Relaxed surfaces of Ca3FBrC12 (P3m1)

Miller indices refer to the conventional cell with roughly a = 4.3 Å, c = 13.4 Å. A slab's termination, or an adsorbate's site, needn't be the most stable one. Unless it was free, the lattice is the bulk crystal's, which may come from another functional.

A (0001) slab (1 Br, 12 C, 3 Ca and 1 F atoms), relaxed in r2SCAN+rVV10 with the first 3 atoms held:
17
Lattice="4.3107 0 0 -2.1554 3.7332 0 0 0 26.218" pbc="T T F"
Ca 0 2.489 12.022
F 2.155 1.244 12.49
Br 0 2.489 15.016
Ca 0 0 7.498
C 1.436 0.001 9.736
C 2.874 0.001 9.736
C 0.719 1.244 9.736
C 3.592 1.244 9.736
C 1.438 2.489 9.736
C 2.873 2.489 9.736
Ca 2.155 1.244 16.548
C 1.438 0.001 18.723
C 2.873 0.001 18.723
C 0.72 1.245 18.723
C 3.591 1.245 18.723
C 1.437 2.488 18.723
C 2.874 2.488 18.723

A (11-21) slab (5 Br, 60 C, 15 Ca and 5 F atoms), relaxed in r2SCAN+rVV10 with the first 33 atoms held:
85
Lattice="7.4664 0 0 3.7332 13.5852 0 0 0 25.3032" pbc="T T F"
Ca 8.711 8.594 10.719
C 1.244 1.615 11.051
C 3.734 1.614 11.053
C 6.221 1.614 11.053
Ca 3.733 12.891 11.409
C 4.979 10.59 11.767
C 7.466 10.59 11.766
C 9.955 10.59 11.768
Ca 2.489 3.76 12.125
F 4.978 4.222 12.199
C 1.244 1.386 12.472
C 3.734 1.386 12.471
C 6.221 1.387 12.47
C 3.733 10.476 12.477
C 6.222 10.476 12.475
C 8.712 10.476 12.476
Br 2.489 6.716 12.6
Ca 4.978 8.252 12.847
C 2.488 1.272 13.181
C 4.977 1.273 13.179
C 7.467 1.272 13.181
Ca 7.466 12.549 13.537
C 3.733 10.248 13.894
C 6.222 10.248 13.896
C 8.712 10.248 13.895
Ca 6.222 3.418 14.253
F 1.244 3.88 14.327
C 2.488 1.045 14.598
C 4.977 1.044 14.6
C 7.467 1.044 14.599
C 4.979 10.134 14.604
C 7.466 10.134 14.605
C 9.955 10.134 14.603
Ca 5.014 0.582 6.833
C 4.98 11.956 7.636
C 7.483 12.226 7.761
C 9.946 12.246 7.786
Ca 2.785 4.392 7.956
Ca 4.885 9.566 8.052
C 3.722 2.254 8.267
C 6.206 2.409 8.278
Br 2.611 7.653 8.253
C 3.73 11.81 8.345
C 6.228 11.81 8.342
C 1.257 2.589 8.381
C 8.709 11.877 8.419
C 2.481 2.107 8.969
C 4.974 2.103 8.963
C 7.464 2.237 8.967
C 3.727 11.159 9.67
C 8.704 11.232 9.721
C 6.228 11.264 9.707
F 3.646 4.715 9.976
Br 6.097 7.432 10.139
C 7.467 1.761 10.349
Ca 5.97 4.279 10.287
C 2.487 1.714 10.359
C 4.973 1.728 10.364
C 4.984 10.942 10.354
C 9.946 10.922 10.354
C 7.463 11.011 10.381
F 7.913 4.442 11.44
Br 6.209 6.518 14.986
F 4.349 3.822 15.246
C 6.224 0.849 15.28
C 1.241 0.874 15.287
C 3.739 0.868 15.288
Ca 8.815 7.842 15.314
Ca 2.483 3.163 16.014
C 4.977 9.9 16.023
C 9.95 9.955 16.043
C 7.463 9.95 16.051
C 3.737 0.294 16.636
C 6.23 0.283 16.628
C 1.244 0.401 16.668
C 3.732 9.719 16.719
C 6.209 9.749 16.738
C 8.709 9.976 16.788
Br 2.556 5.966 17.213
C 8.717 13.425 17.212
C 2.485 0.092 17.308
C 7.475 0.051 17.284
Ca 4.925 7.864 17.472
Ca 7.094 11.632 18.04
Ca 10.325 11.611 18.019

A (0001) slab (1 Br, 12 C, 3 Ca and 1 F atoms), relaxed in r2SCAN+rVV10 with the first 2 atoms held:
17
Lattice="4.3107 0 0 -2.1554 3.7332 0 0 0 26.2101" pbc="T T F"
Br 0 2.489 12.793
Ca 2.155 1.244 14.349
C -0.718 1.245 7.478
C 0.718 1.245 7.478
C -1.436 2.489 7.478
C 1.436 2.489 7.478
C -0.718 3.733 7.478
C 0.718 3.733 7.478
Ca 0 2.489 9.801
F 2.155 1.244 10.268
C -0.718 1.245 16.486
C 0.718 1.245 16.486
C -1.436 2.489 16.486
C 1.436 2.489 16.486
C -0.718 3.733 16.486
C 0.718 3.733 16.486
Ca 0 0 18.736

A (10-13) slab (4 Br, 48 C, 12 Ca and 4 F atoms), relaxed in r2SCAN+rVV10 with the first 26 atoms held:
68
Lattice="4.3107 0 0 2.1554 17.474 0 0 0 26.3383" pbc="T T F"
C 2.875 15.184 11.33
C 5.747 15.184 11.33
C 3.592 9.386 11.351
C 5.029 9.386 11.351
Ca 4.311 0.265 11.842
C 1.438 8.587 12.307
C 2.873 8.587 12.307
C 3.593 14.387 12.285
C 5.029 14.387 12.285
Ca 4.311 5.352 12.848
F 4.311 17.301 13.097
C 2.873 13.589 13.241
C 5.748 13.589 13.241
C 3.591 7.79 13.262
C 5.03 7.79 13.262
Ca 4.311 10.288 13.726
Br 4.311 2.563 13.761
C 1.437 6.993 14.216
C 2.874 6.993 14.216
C 3.591 12.792 14.196
C 5.03 12.792 14.196
Ca 4.311 15.346 14.707
C 3.593 6.194 15.173
C 5.028 6.194 15.173
C 2.873 11.995 15.15
C 5.748 11.995 15.15
C 0.665 1.168 7.829
C 3.646 1.168 7.829
Ca 4.311 15.117 7.813
C 3.62 12.921 8.118
C 5.001 12.921 8.118
Br 4.311 6.784 8.342
C 1.439 0.142 8.48
C 2.872 0.142 8.48
C 2.876 11.754 8.473
C 5.746 11.754 8.473
Ca 2.155 2.524 9.224
C 3.595 10.862 9.344
C 5.027 10.862 9.344
C 2.869 16.74 9.386
C 5.752 16.74 9.386
Ca 2.155 7.679 9.863
C 1.436 10.148 10.361
C 2.874 10.148 10.361
C 3.596 15.954 10.355
C 5.025 15.954 10.355
Ca 2.155 12.926 10.492
F 4.311 2.086 10.59
Br 2.155 4.915 10.999
F 2.155 15.374 15.465
Ca 2.155 2.796 15.688
C 1.43 5.358 16.1
C 2.88 5.358 16.1
C 3.586 11.154 16.098
C 5.035 11.154 16.098
C 1.423 10.161 16.859
C 2.888 10.161 16.859
Ca 2.155 13.678 16.897
F 4.311 14.258 16.926
Br 2.155 0.222 17.038
C 0.729 4.55 17.069
C 3.582 4.55 17.069
C 3.61 9.091 17.469
C 5.012 9.091 17.469
Ca 2.155 7.229 17.812
C 1.445 3.631 17.919
C 2.866 3.631 17.919
Ca 4.311 1.858 18.643

A (01-12) slab (4 Br, 48 C, 12 Ca and 4 F atoms), relaxed in r2SCAN+rVV10 with the first 24 atoms held:
68
Lattice="4.3107 0 0 0 15.3511 0 0 0 27.0062" pbc="T T F"
F 0 5.552 11.631
C 0.718 2.539 11.886
C 3.593 2.539 11.886
C 0.718 12.801 11.868
C 3.592 12.801 11.868
Ca 0 15.342 11.879
Br 0 8.97 12.578
Ca 2.155 10.934 12.908
C 1.436 3.144 12.972
C 2.875 3.144 12.972
C 1.438 13.407 12.957
C 2.873 13.407 12.957
Ca 0 6.354 14.034
C 0.719 14.012 14.044
C 3.591 14.012 14.044
C 0.718 3.748 14.059
C 3.593 3.748 14.059
F 2.155 7.368 14.893
Ca 2.155 1.806 15.141
C 1.438 4.354 15.148
C 2.873 4.354 15.148
C 1.437 14.616 15.13
C 2.874 14.616 15.13
Br 2.155 10.785 15.839
Ca 2.155 13.85 6.536
C 0.678 11.873 7.045
C 3.633 11.873 7.045
C 0.696 0.306 7.436
C 3.615 0.306 7.436
Ca 0 2.853 7.954
Ca 0 9.709 8.325
C 1.439 11.82 8.283
C 2.872 11.82 8.283
C 1.435 0.739 8.594
C 2.876 0.739 8.594
F 2.155 3.901 8.561
Br 2.155 7.854 8.865
C 0.712 12.024 9.517
C 3.598 12.024 9.517
C 0.725 1.261 9.737
C 3.586 1.261 9.737
C 1.442 12.361 10.708
C 2.868 12.361 10.708
C 1.437 1.906 10.812
C 2.874 1.906 10.812
Ca 2.155 4.636 10.886
C 0.721 15.26 16.208
C 3.59 15.26 16.208
C 0.713 4.824 16.292
C 3.598 4.824 16.292
Ca 0 12.778 16.252
F 0 8.196 16.9
Ca 2.155 7.822 17.019
C 1.433 0.568 17.282
C 2.878 0.568 17.282
C 1.44 5.235 17.459
C 2.871 5.235 17.459
C 0.722 1.271 18.324
C 3.589 1.271 18.324
C 0.714 5.576 18.654
C 3.596 5.576 18.654
Br 0 12.938 19.245
C 1.453 1.94 19.385
C 2.858 1.94 19.385
Ca 2.155 14.88 19.547
C 1.494 5.665 19.858
C 2.817 5.665 19.858
Ca 0 3.634 20.395

A (10-12) slab (4 Br, 48 C, 12 Ca and 4 F atoms), relaxed in r2SCAN+rVV10 with the first 24 atoms held:
68
Lattice="4.3107 0 0 0 15.3511 0 0 0 27.9263" pbc="T T F"
Ca 2.155 4.882 12.616
C 1.436 7.354 12.568
C 2.875 7.354 12.568
Ca 2.155 9.895 12.558
C 1.436 12.442 12.552
C 2.875 12.442 12.552
Ca 2.155 15.047 12.578
C 0.718 11.838 13.638
C 3.593 11.838 13.638
C 0.718 6.749 13.654
C 3.592 6.749 13.654
F 0 14.851 13.893
Br 2.155 2.312 14.034
C 1.438 6.143 14.743
C 2.873 6.143 14.743
C 1.438 11.231 14.727
C 2.873 11.231 14.727
C 0.719 5.538 15.83
C 3.591 5.538 15.83
Ca 0 8.079 15.82
C 0.72 10.626 15.814
C 3.591 10.626 15.814
Ca 0 13.231 15.839
Ca 0 3.066 15.878
Br 2.155 5.835 7.692
Ca 0 12.19 7.907
C 1.484 15.113 8.426
C 2.827 15.113 8.426
C 1.458 10.45 8.668
C 2.853 10.45 8.668
Ca 0 6.93 9.071
C 0.72 14.274 9.322
C 3.59 14.274 9.322
Ca 0 1.395 9.54
C 0.73 9.528 9.5
C 3.58 9.528 9.5
C 1.433 8.678 10.428
C 2.878 8.678 10.428
C 1.441 13.583 10.365
C 2.87 13.583 10.365
Br 0 4.246 10.717
F 2.155 1.237 10.968
C 0.718 7.966 11.476
C 3.592 7.966 11.476
C 0.716 12.996 11.45
C 3.595 12.996 11.45
F 2.155 13.413 16.567
C 1.44 4.997 16.937
C 2.871 4.997 16.937
C 1.437 9.988 16.895
C 2.873 9.988 16.895
Br 0 0.839 17.797
C 0.723 9.335 17.986
C 3.588 9.335 17.986
C 0.712 4.497 18.059
C 3.599 4.497 18.059
F 0 12.577 18.143
Ca 2.155 12.024 18.316
C 1.423 8.531 18.944
C 2.888 8.531 18.944
C 1.432 4.025 19.206
C 2.879 4.025 19.206
C 0.697 7.648 19.806
C 3.614 7.648 19.806
Ca 2.155 1.711 20.086
C 0.687 3.573 20.36
C 3.623 3.573 20.36
Ca 2.155 5.917 20.799

A (11-20) slab (5 Br, 60 C, 15 Ca and 5 F atoms), relaxed in r2SCAN+rVV10 with the first 28 atoms held:
85
Lattice="7.4664 0 0 0 13.4131 0 0 0 25.0791" pbc="T T F"
C 1.244 2.212 11.101
C 3.734 2.212 11.103
C 6.221 2.212 11.103
C 1.245 11.187 11.102
C 3.733 11.187 11.103
C 6.222 11.187 11.101
Ca 2.489 4.501 11.821
F 4.978 4.969 11.821
Br 2.489 7.495 11.821
Ca 4.978 9.051 11.821
Ca 0 13.402 11.821
C 1.244 2.212 12.54
C 3.734 2.212 12.539
C 6.221 2.212 12.538
C 1.245 11.187 12.539
C 3.733 11.187 12.538
C 6.222 11.187 12.54
C 0.001 2.212 13.258
C 2.488 2.212 13.258
C 4.977 2.212 13.257
C -0.001 11.187 13.258
C 2.488 11.187 13.257
C 4.979 11.187 13.258
Ca 6.222 4.501 13.976
F 1.244 4.969 13.976
Br 6.222 7.495 13.976
Ca 1.244 9.051 13.976
Ca 3.733 13.402 13.976
Ca 4.939 9.629 7.234
Ca 0.307 13.377 7.221
Br 2.755 7.492 7.302
Ca 4.491 0.071 7.41
Ca 1.994 4.252 8.022
C 1.248 1.9 8.249
C 3.718 2.138 8.233
C 3.726 11.33 8.244
C 1.239 11.386 8.212
C 6.193 11.521 8.226
C 6.206 1.727 8.269
C 2.477 11.341 8.94
C 7.462 11.366 8.931
C 7.462 1.928 8.96
C 2.493 1.998 8.963
C 4.974 2.046 8.955
C 4.968 11.404 8.972
F 0.246 4.947 9.174
Br 6.099 7.829 9.345
Ca 1.344 9.086 9.319
F 3.289 4.952 9.682
Ca 5.583 4.591 9.764
C 2.493 2.11 10.406
C 4.977 2.143 10.404
C 7.46 2.171 10.392
C 2.489 11.242 10.391
C 7.464 11.201 10.381
C 4.975 11.29 10.411
C 0.002 2.191 14.703
C 2.488 2.221 14.704
C 4.983 2.179 14.7
F 4.254 4.971 14.698
C 2.489 11.281 14.714
C 4.982 11.283 14.71
C 7.46 11.375 14.696
C 1.24 2.228 15.411
C 3.741 2.206 15.406
C 6.226 2.175 15.406
C 3.744 11.368 15.418
C 1.238 11.471 15.396
C 6.216 11.492 15.391
Ca 2.467 4.708 15.813
Br 2.169 7.526 16.156
C 1.239 11.84 16.798
C 3.732 11.864 16.793
C 6.221 11.899 16.787
C 3.738 2.149 16.86
C 6.23 2.1 16.858
C 1.244 2.226 16.866
C 2.478 12.106 17.448
C 0.004 12.107 17.456
C 4.973 12.202 17.457
C 4.983 1.927 17.567
C 0.004 2.085 17.566
C 2.491 2.184 17.572
Ca 6.552 0.346 18.845
Ca 3.352 0.392 18.819

A (01-11) slab (3 Br, 36 C, 9 Ca and 3 F atoms), relaxed in r2SCAN+rVV10 with the first 21 atoms held:
51
Lattice="4.3107 0 0 -2.1554 13.9229 0 0 0 25.8181" pbc="T T F"
C 1.436 2.799 11.115
C 2.875 2.799 11.115
C -1.436 12.112 11.106
C 1.436 12.112 11.106
Br 0 8.555 12.096
C 0.718 3.132 12.313
C 3.593 3.132 12.313
C -0.718 12.446 12.304
C 0.718 12.446 12.304
Ca 2.155 0.991 12.91
Ca 0 5.671 12.899
Ca 2.155 10.388 12.878
C 1.438 3.466 13.513
C 2.873 3.466 13.513
C -1.438 12.78 13.504
C 1.438 12.78 13.504
F 2.155 6.456 13.972
C 0.72 3.8 14.712
C 3.591 3.8 14.712
C -0.719 13.113 14.703
C 0.719 13.113 14.703
C -0.673 12.271 7.439
C 0.673 12.271 7.439
Ca 0 0.446 7.538
Ca 0 9.882 8.37
Br 2.155 7.833 8.476
C -1.44 11.943 8.625
C 1.44 11.943 8.625
C 1.46 2.141 8.709
C 2.851 2.141 8.709
Ca 2.155 4.754 9.574
C 0.721 2.506 9.891
C 3.59 2.506 9.891
C -0.711 11.956 9.882
C 0.711 11.956 9.882
F 0 5.46 10.523
C 1.441 3.942 15.941
C 2.87 3.942 15.941
Br 2.155 9.774 15.935
C -1.432 13.561 15.887
C 1.432 13.561 15.887
Ca 2.155 6.536 16.141
F 0 6.96 16.15
Ca 0 11.631 16.715
C 1.451 0.091 17.049
C 2.86 0.091 17.049
C 0.714 3.971 17.188
C 3.596 3.971 17.188
Ca 0 1.601 18.339
C 1.492 3.709 18.363
C 2.818 3.709 18.363

A (10-11) slab (3 Br, 36 C, 9 Ca and 3 F atoms), relaxed in r2SCAN+rVV10 with the first 21 atoms held:
51
Lattice="4.3107 0 0 2.1554 13.9229 0 0 0 25.8166" pbc="T T F"
C 1.438 0.796 11.106
C 2.873 0.796 11.106
C 2.874 10.111 11.114
C 5.748 10.111 11.114
Ca 4.311 3.001 11.719
C 0.72 0.463 12.305
C 3.591 0.463 12.305
C 3.593 9.777 12.314
C 5.028 9.777 12.314
Br 4.311 5.886 12.522
Ca 2.155 11.911 12.907
F 2.155 3.119 13.044
C 1.437 0.13 13.502
C 2.873 0.13 13.502
C 2.875 9.443 13.513
C 5.747 9.443 13.513
Ca 2.155 7.051 14.138
C 3.592 9.11 14.71
C 5.029 9.11 14.71
C 2.873 13.718 14.703
C 5.748 13.718 14.703
C 0.672 2.136 7.684
C 3.638 2.136 7.684
Ca 4.311 12.996 7.956
Ca 2.155 3.955 8.453
C 1.435 1.484 8.717
C 2.876 1.484 8.717
Br 2.155 6.912 8.843
C 2.849 11.409 8.983
C 5.772 11.409 8.983
F 4.311 4.111 9.817
C 0.714 1.074 9.906
C 3.597 1.074 9.906
C 3.585 10.69 9.988
C 5.036 10.69 9.988
Ca 4.311 8.126 10.324
Ca 2.155 2.32 15.054
F 4.311 2.758 15.064
C 1.445 8.936 15.922
C 2.866 8.936 15.922
C 3.576 13.206 15.85
C 5.045 13.206 15.85
Br 2.155 5.303 16.639
C 2.855 12.552 16.899
C 5.767 12.552 16.899
C 3.586 8.8 17.159
C 5.035 8.8 17.159
Ca 4.311 11.035 18.194
C 1.465 8.633 18.389
C 2.846 8.633 18.389
Ca 4.311 6.791 18.488

A (01-11) slab (3 Br, 36 C, 9 Ca and 3 F atoms), relaxed in r2SCAN+rVV10 with the first 17 atoms held:
51
Lattice="4.3107 0 0 -2.1554 13.9229 0 0 0 24.8285" pbc="T T F"
Br 0 8.555 11.106
C 0.718 3.132 11.323
C 3.593 3.132 11.323
C -0.718 12.446 11.314
C 0.718 12.446 11.314
Ca 2.155 0.991 11.92
Ca 0 5.671 11.909
Ca 2.155 10.388 11.888
C 1.438 3.466 12.524
C 2.873 3.466 12.524
C -1.438 12.78 12.515
C 1.438 12.78 12.515
F 2.155 6.456 12.983
C 0.72 3.8 13.722
C 3.591 3.8 13.722
C -0.719 13.113 13.713
C 0.719 13.113 13.713
Br 2.155 7.063 7.106
Ca 2.155 13.551 7.53
Ca 0 9.127 7.632
C -1.459 10.974 7.904
C 1.459 10.974 7.904
C 1.467 1.52 7.984
C 2.844 1.52 7.984
Ca 2.155 4.649 8.646
C -0.721 11.676 8.936
C 0.721 11.676 8.936
C 0.72 2.291 8.961
C 3.591 2.291 8.961
F 0 5.425 9.582
C 1.436 2.747 10.134
C 2.875 2.747 10.134
C -1.437 12.143 10.098
C 1.437 12.143 10.098
F 0 6.898 14.864
C -1.439 13.402 14.909
C 1.439 13.402 14.909
C 1.438 3.945 14.955
C 2.873 3.945 14.955
Ca 2.155 6.599 15.161
C 0.724 3.901 16.2
C 3.587 3.901 16.2
C -0.727 13.511 16.154
C 0.727 13.511 16.154
Br 2.155 9.562 16.344
C 1.473 3.53 17.369
C 2.838 3.53 17.369
C -1.461 13.248 17.369
C 1.461 13.248 17.369
Ca 0 11.391 17.52
Ca 0 1.719 17.962
